Relaxed surfaces of AsSbGa2 (Pna21)

Miller indices refer to the conventional cell with roughly a = 7.2 Å, b = 8.3 Å, c = 6.8 Å. A slab's termination, or an adsorbate's site, needn't be the most stable one. Unless it was free, the lattice is the bulk crystal's, which may come from another functional.

A (100) slab (8 As, 16 Ga and 8 Sb atoms), relaxed in r2SCAN+rVV10:
32
Lattice="6.8314 0 0 0 8.2781 0 0 0 26.4126" pbc="T T F"
Sb 3.294 5.155 6.889
As 3.35 1.044 7.057
Ga 5.703 5.277 7.722
Ga 5.579 0.945 7.825
Ga 2.622 7.32 8.274
Ga 2.812 3.023 8.42
Sb 0.113 3.095 8.436
As 0.08 7.265 8.403
As 3.46 3.096 10.816
Sb 3.452 7.243 10.78
Ga 6.097 7.163 10.763
Ga 5.924 3.19 10.916
Ga 2.519 5.072 11.907
As 0.053 5.181 11.982
Sb 0.057 1.029 12.063
Ga 2.702 1.126 12.083
Sb 3.473 5.168 14.35
Ga 6.117 5.265 14.33
As 3.469 1.041 14.431
Ga 5.935 0.933 14.505
Ga 2.508 7.329 15.496
Ga 2.681 3.024 15.65
Sb 0.037 3.104 15.633
As 0.044 7.236 15.597
As 3.495 3.126 18.01
Sb 3.529 7.234 17.977
Ga 6.228 7.162 17.992
Ga 6.038 3.181 18.139
Ga 2.164 5.084 18.587
Ga 2.287 1.138 18.691
As 6.765 5.183 19.356
Sb 6.71 1.016 19.523

A (010) slab (8 As, 16 Ga and 8 Sb atoms), relaxed in r2SCAN+rVV10:
32
Lattice="6.8314 0 0 0 7.1583 0 0 0 28.9591" pbc="T T F"
Sb 3.398 3.156 6.948
As 6.818 0.501 7.076
Ga 2.264 0.946 7.667
Ga 5.808 2.578 7.765
Ga 6.118 6.526 9.14
Ga 2.526 4.04 9.305
As 0.045 4.17 9.275
Sb 3.472 6.514 9.343
Ga 5.928 3.071 11.282
Sb 0.042 0.611 11.355
As 3.455 3.025 11.354
Ga 2.684 0.691 11.492
Ga 2.677 4.271 13.327
As 3.455 6.597 13.45
Sb 0.04 4.196 13.468
Ga 5.918 6.645 13.529
Ga 2.503 0.513 15.43
As 0.039 0.561 15.509
Sb 3.456 2.962 15.491
Ga 6.093 2.887 15.632
Ga 6.1 6.467 17.467
As 0.039 4.133 17.605
Sb 3.457 6.547 17.604
Ga 2.512 4.087 17.677
Sb 0.056 0.644 19.616
As 3.461 2.989 19.685
Ga 5.942 3.118 19.654
Ga 2.703 0.632 19.819
Ga 2.392 4.58 21.194
Ga 5.68 6.213 21.293
As 3.403 6.657 21.883
Sb 6.814 4.002 22.011

A (120) slab (12 As, 24 Ga and 12 Sb atoms), relaxed in r2SCAN+rVV10:
48
Lattice="6.8314 0 0 0 16.5376 0 0 0 22.8838" pbc="T T F"
Sb 6.721 4.118 6.946
Sb 6.75 8.289 6.914
As 6.793 12.395 7.017
As 6.763 16.49 7.046
Ga 2.179 16.51 7.728
Ga 2.299 4.286 7.778
Ga 2.177 12.273 7.834
Ga 2.299 8.31 7.879
Ga 6.038 10.434 8.297
Ga 6.24 14.429 8.284
Ga 6.244 1.945 8.403
Sb 3.548 2.072 8.423
Ga 6.048 6.219 8.427
As 3.51 6.277 8.448
As 3.501 10.348 8.493
Sb 3.545 14.412 8.473
Ga 2.53 6.195 10.748
As 0.078 2.039 10.789
As 0.058 6.16 10.757
Sb 0.045 10.333 10.813
Ga 2.545 1.934 10.906
Ga 2.697 10.469 10.868
Sb 0.069 14.483 10.852
Ga 2.712 14.483 11.027
Ga 6.128 4.108 11.857
Ga 5.961 0.12 11.978
Sb 3.485 4.108 12.032
Ga 6.112 8.122 12.015
As 3.494 0.014 12.095
Sb 3.461 8.258 12.071
As 3.474 12.43 12.127
Ga 5.946 12.396 12.136
Sb 0.13 4.179 14.411
As 0.085 8.243 14.391
As 0.094 12.314 14.436
Ga 2.829 0.108 14.481
Ga 2.632 12.371 14.457
Sb 0.132 16.519 14.461
Ga 2.824 4.162 14.6
Ga 2.622 8.157 14.587
Ga 5.593 6.317 15.05
Ga 5.715 10.281 15.004
Ga 5.715 14.304 15.106
Ga 5.595 2.08 15.156
As 3.347 2.1 15.837
As 3.377 6.196 15.867
Sb 3.305 14.473 15.938
Sb 3.334 10.302 15.97

A (110) slab (8 As, 16 Ga and 8 Sb atoms), relaxed in r2SCAN+rVV10 with the first 12 atoms held:
32
Lattice="6.8314 0 0 0 10.9439 0 0 0 24.1895" pbc="T T F"
As 3.421 2.739 10.324
Ga 5.885 2.842 10.279
Ga 2.47 8.995 11.066
As 0.005 8.936 11.162
Ga 6.059 6.632 11.499
Sb 3.421 6.608 11.635
Sb 0.005 1.935 12.559
Ga 2.643 2.073 12.555
Ga 6.059 10.394 12.978
Sb 3.421 10.532 12.973
Sb 0.005 5.859 13.897
Ga 2.643 5.835 14.033
Sb 6.732 8.369 6.892
Sb 3.338 5.647 7.321
Ga 2.33 8.023 7.713
Ga 5.77 6.244 8.008
Sb 6.689 1.334 8.239
As 3.465 9.803 8.929
Ga 5.992 9.83 9.004
Ga 2.269 0.981 9.066
As 0.023 5.049 9.818
Ga 2.518 4.984 9.753
As 3.426 3.526 14.39
Ga 5.913 3.437 14.524
Ga 5.543 7.693 15.233
As 0.035 9.725 15.245
Ga 2.564 9.58 15.306
As 3.306 7.309 15.905
Ga 2.225 2.258 16.101
Ga 5.758 0.632 16.398
As 6.788 2.778 16.728
Sb 3.347 0.242 17.297

A (210) slab (16 As, 32 Ga and 16 Sb atoms), relaxed in r2SCAN+rVV10 with the first 24 atoms held:
64
Lattice="6.8314 0 0 0 18.0374 0 0 0 26.807" pbc="T T F"
As 3.421 14.02 11.249
Ga 5.885 13.935 11.323
Sb 0.005 16.383 11.497
Ga 2.643 16.319 11.619
Ga 6.059 2.947 11.981
Sb 3.421 3.08 12.018
Sb 0.005 5.443 12.327
Ga 2.643 5.575 12.365
Ga 6.059 10.241 12.727
Sb 3.421 10.177 12.849
Ga 2.47 12.625 13.023
As 0.005 12.54 13.097
As 3.421 17.32 13.722
Ga 5.885 17.432 13.71
Ga 2.47 1.53 13.92
As 0.005 1.642 13.909
As 3.421 6.422 14.534
Ga 5.885 6.337 14.608
Sb 0.005 8.784 14.782
Ga 2.643 8.72 14.904
Ga 6.059 13.386 15.266
Sb 3.421 13.519 15.303
Sb 0.005 15.882 15.613
Ga 2.643 16.014 15.65
As 3.364 14.388 7.013
As 6.8 16.936 7.201
Ga 5.615 14.893 7.659
As 3.383 3.553 7.787
Ga 2.217 16.328 7.816
Sb 6.789 6.096 7.959
Sb 3.273 10.555 8.398
Ga 5.662 3.818 8.521
Ga 2.383 5.52 8.739
Sb 0.069 13.039 9.011
Ga 2.762 13.096 9.039
Ga 5.698 10.741 9.203
Ga 6.084 17.799 9.388
Sb 3.429 17.842 9.572
Ga 2.484 2.278 9.687
As 0.01 2.094 9.788
Ga 5.904 6.909 10.334
As 3.419 6.924 10.44
Ga 2.517 9.234 10.55
As 0.018 9.184 10.642
Ga 6.108 2.543 16.109
Sb 3.444 2.612 16.121
As 0.016 4.915 16.376
Ga 2.491 5.082 16.394
As 3.437 9.769 16.99
Ga 5.923 9.758 17.068
As 0.009 12.053 17.193
Ga 2.496 12.046 17.301
Ga 2.291 0.893 17.696
As 3.467 16.822 17.853
Ga 5.996 16.826 17.933
Ga 5.795 6.24 18.116
Sb 6.69 1.31 18.385
Ga 2.383 8.088 18.377
Sb 3.348 5.725 18.824
Ga 5.79 13.474 18.877
Ga 2.221 15.124 19.099
Sb 6.77 8.41 19.188
Sb 3.377 12.865 19.673
As 6.787 15.441 19.822

A (320) slab (20 As, 40 Ga and 20 Sb atoms), relaxed in r2SCAN+rVV10:
80
Lattice="6.8314 0 0 0 28.6655 0 0 0 22.819" pbc="T T F"
Sb 3.402 0.271 7.02
As 0.007 10.246 7.022
Sb 0.013 17.52 7
Sb 3.416 21.918 7.011
As 6.822 3.009 7.107
As 3.416 7.685 7.11
As 3.433 14.968 7.11
Sb 6.824 24.624 7.088
Ga 5.816 0.921 7.706
Ga 2.264 2.519 7.662
Ga 5.682 8.241 7.682
Ga 2.263 9.714 7.655
Ga 5.713 15.316 7.802
Ga 5.847 22.34 7.827
Ga 2.428 17.012 7.86
Ga 2.43 24.172 7.872
Ga 6.138 11.362 9.101
Ga 2.537 13.91 9.144
Sb 3.493 4.189 9.241
Sb 0.07 6.517 9.236
Sb 3.484 11.437 9.194
As 0.064 13.723 9.224
Ga 6.134 3.971 9.26
Ga 2.713 6.745 9.277
Ga 5.966 18.559 9.283
Ga 2.555 20.84 9.274
As 3.482 18.557 9.423
As 0.074 20.846 9.413
Ga 5.968 25.503 9.446
Sb 0.084 27.981 9.441
Ga 2.74 28.007 9.42
As 3.493 25.642 9.487
Ga 2.547 2.858 11.334
Ga 6.125 14.772 11.329
As 3.488 0.582 11.43
As 0.073 2.971 11.389
Ga 5.958 7.742 11.379
As 3.482 7.816 11.368
Sb 0.061 10.209 11.363
Ga 2.714 10.165 11.394
Sb 3.471 14.915 11.4
Sb 0.056 17.304 11.419
Ga 6.13 22.054 11.425
Ga 2.543 24.477 11.44
Ga 5.962 0.696 11.485
Ga 2.709 17.448 11.49
Sb 3.477 22.01 11.456
As 0.066 24.403 11.451
As 0.077 6.577 13.332
Sb 3.499 4.238 13.378
Ga 6.155 4.213 13.399
Ga 2.553 6.716 13.373
As 3.49 11.373 13.406
As 0.066 13.662 13.396
Ga 5.971 11.379 13.545
Ga 2.55 13.66 13.536
Ga 6.129 25.474 13.542
As 3.48 18.497 13.595
Sb 0.068 20.782 13.625
Sb 3.486 25.703 13.583
Sb 0.077 28.03 13.578
Ga 2.718 28.248 13.559
Ga 5.953 18.309 13.675
Ga 2.722 20.857 13.718
Ga 5.846 8.047 14.947
Ga 2.432 9.879 14.992
Ga 5.844 15.207 14.959
Ga 2.297 16.903 15.017
Ga 2.401 2.633 15.113
Ga 2.266 23.979 15.137
Ga 5.679 1.035 15.157
Ga 5.679 22.505 15.164
As 3.406 0.545 15.712
Sb 3.408 7.595 15.731
As 0.017 17.251 15.709
As 0 24.534 15.709
Sb 6.817 3.282 15.799
Sb 0 10.301 15.808
Sb 3.429 14.699 15.819
As 3.423 21.973 15.797

A (110) slab (16 As, 32 Ga and 16 Sb atoms), relaxed in r2SCAN+rVV10:
64
Lattice="6.8314 0 0 0 21.8877 0 0 0 25.5322" pbc="T T F"
Sb 6.795 19.26 6.871
Sb 3.406 16.589 7.304
Ga 2.391 18.958 7.72
Ga 5.842 17.149 8.02
Sb 6.758 1.273 8.155
Sb 0.017 12.155 8.187
As 3.443 9.691 8.818
As 3.519 20.73 8.959
Ga 6.044 20.739 8.963
Ga 2.312 0.956 9.063
Ga 2.435 11.848 9.127
Ga 5.723 10.163 9.439
As 6.803 5.11 9.572
Ga 2.547 15.906 9.712
As 0.066 15.947 9.839
Ga 6.057 2.84 10.167
Ga 5.957 13.679 10.173
As 3.514 2.709 10.281
Ga 2.205 4.757 10.288
As 3.476 13.698 10.325
Ga 2.546 9.04 11.017
As 0.061 19.872 11.12
Ga 2.532 19.935 11.114
As 0.067 8.886 11.162
Ga 6.151 6.519 11.458
Ga 6.128 17.567 11.545
Sb 3.489 6.617 11.598
Sb 3.482 17.524 11.584
Sb 0.044 1.953 12.519
Sb 0.068 12.88 12.517
Ga 2.7 2.074 12.563
Ga 2.721 13.019 12.588
Ga 6.137 21.335 12.944
Ga 6.116 10.393 12.969
Sb 3.46 10.514 13.013
Sb 3.484 21.475 13.015
Sb 0.073 5.85 13.934
Sb 0.066 16.831 13.948
Ga 2.712 16.788 13.987
Ga 2.735 5.948 14.074
As 3.482 3.581 14.37
Ga 5.948 14.42 14.418
As 3.477 14.482 14.412
Ga 5.962 3.427 14.515
Ga 5.621 7.71 15.244
As 0.061 20.656 15.207
As 0.099 9.758 15.251
Ga 2.641 9.627 15.366
Ga 2.542 20.676 15.359
As 3.482 18.408 15.693
Ga 5.962 18.449 15.82
As 3.387 7.357 15.961
Ga 2.307 2.304 16.094
Ga 5.851 0.619 16.405
Ga 5.727 11.511 16.47
As 0.103 13.625 16.573
Ga 2.628 13.616 16.569
As 0.027 2.776 16.714
Sb 3.433 0.313 17.345
Sb 3.343 11.194 17.377
Ga 2.427 17.206 17.512
Ga 5.807 15.396 17.812
Sb 6.822 17.766 18.228
Sb 3.379 15.094 18.661

A (210) slab (32 As, 64 Ga and 32 Sb atoms), relaxed in r2SCAN+rVV10:
128
Lattice="6.8314 0 0 0 36.0749 0 0 0 27.6308" pbc="T T F"
As 3.411 32.452 7.01
As 0.015 34.999 7.233
Ga 5.659 32.95 7.671
As 3.435 3.538 7.83
As 3.41 21.575 7.778
Ga 2.264 34.385 7.832
Sb 6.829 24.15 7.949
Sb 0.012 6.07 7.969
Sb 3.405 10.517 8.411
Sb 3.325 28.598 8.364
Ga 5.672 21.891 8.519
Ga 5.711 3.807 8.576
Sb 6.811 13.195 8.747
Ga 2.412 23.533 8.738
Ga 2.429 5.498 8.78
Sb 0.111 31.097 9.022
Ga 2.803 31.134 9.015
Ga 5.843 10.841 9.248
Sb 3.319 17.673 9.168
Ga 5.733 28.799 9.223
Ga 6.135 35.856 9.422
Ga 2.421 12.686 9.481
Sb 3.48 35.894 9.587
Ga 2.529 2.285 9.743
Ga 2.611 20.186 9.661
As 0.084 20.21 9.789
As 0.057 2.101 9.87
Ga 5.74 18.098 9.902
Ga 5.952 6.911 10.328
Ga 5.937 24.967 10.315
As 3.452 24.956 10.424
As 3.472 6.886 10.489
Ga 2.546 9.176 10.528
Ga 2.535 27.256 10.492
As 0.065 9.176 10.657
As 0.045 27.234 10.666
Ga 5.943 13.883 11.16
As 3.469 14.029 11.213
As 3.471 32.043 11.227
Ga 5.94 32.006 11.339
Ga 2.726 16.401 11.417
Sb 0.063 16.353 11.451
Sb 0.057 34.458 11.539
Ga 2.702 34.36 11.618
Ga 6.106 21.036 12.004
Sb 3.459 21.117 11.986
Ga 6.111 2.942 12.078
Sb 3.464 3.085 12.077
Sb 0.054 5.454 12.333
Sb 0.048 23.528 12.325
Ga 2.695 23.623 12.367
Ga 2.698 5.586 12.455
Sb 3.471 10.179 12.786
Ga 6.118 10.202 12.767
Sb 3.45 28.209 12.776
Ga 6.092 28.255 12.782
As 0.053 12.531 13.005
Ga 2.523 12.631 13.019
Ga 2.521 30.656 13.011
As 0.054 30.569 13.087
As 3.464 17.311 13.604
Ga 5.927 17.43 13.669
As 3.474 35.359 13.739
Ga 5.939 35.478 13.759
Ga 2.523 19.558 13.871
As 0.058 19.678 13.892
Ga 2.511 1.532 13.962
As 0.048 1.65 14.027
As 3.47 24.468 14.544
Ga 5.939 6.331 14.612
As 3.469 6.43 14.626
Ga 5.937 24.381 14.619
Sb 0.056 8.782 14.844
Ga 2.677 26.781 14.848
Ga 2.702 8.759 14.863
Sb 0.034 26.827 14.854
Ga 6.114 13.375 15.176
Sb 3.47 13.508 15.298
Ga 6.11 31.414 15.264
Sb 3.464 31.508 15.306
Sb 0.049 15.876 15.554
Ga 2.695 16.02 15.553
Sb 0.044 33.92 15.644
Ga 2.69 34.001 15.627
Ga 6.118 20.677 16.013
Sb 3.473 20.579 16.092
Sb 3.479 2.608 16.18
Ga 6.142 2.56 16.214
Ga 2.525 23.03 16.291
As 0.053 4.933 16.418
As 0.056 22.994 16.403
Ga 2.527 5.079 16.47
As 3.481 9.786 16.974
As 3.461 27.802 16.965
Ga 5.961 9.786 17.103
As 0.056 12.075 17.142
Ga 5.951 27.781 17.138
As 0.036 30.081 17.207
Ga 2.537 12.05 17.303
Ga 2.521 30.07 17.316
Ga 2.324 0.864 17.728
As 3.472 16.86 17.761
As 3.5 34.826 17.842
Ga 5.945 16.676 17.888
Sb 0.064 19.142 18.044
Ga 6.027 34.851 17.97
Ga 5.837 6.275 18.15
Ga 2.719 19.181 18.209
Ga 2.427 8.12 18.383
Ga 2.317 26.237 18.408
Sb 6.735 1.288 18.462
Sb 3.527 23.94 18.608
Ga 6.218 23.903 18.616
Sb 3.395 5.766 18.883
Ga 5.844 13.463 18.851
Ga 5.828 31.504 18.893
Ga 2.296 15.155 19.055
Ga 2.256 33.146 19.112
Sb 6.82 8.445 19.22
Sb 6.74 26.439 19.266
Sb 3.427 12.891 19.662
Sb 3.414 30.886 19.682
As 0.02 15.423 19.801
Ga 5.68 20.652 19.799
As 6.825 33.461 19.853
Ga 2.243 22.086 19.96
As 3.43 20.038 20.398
As 6.827 22.584 20.621
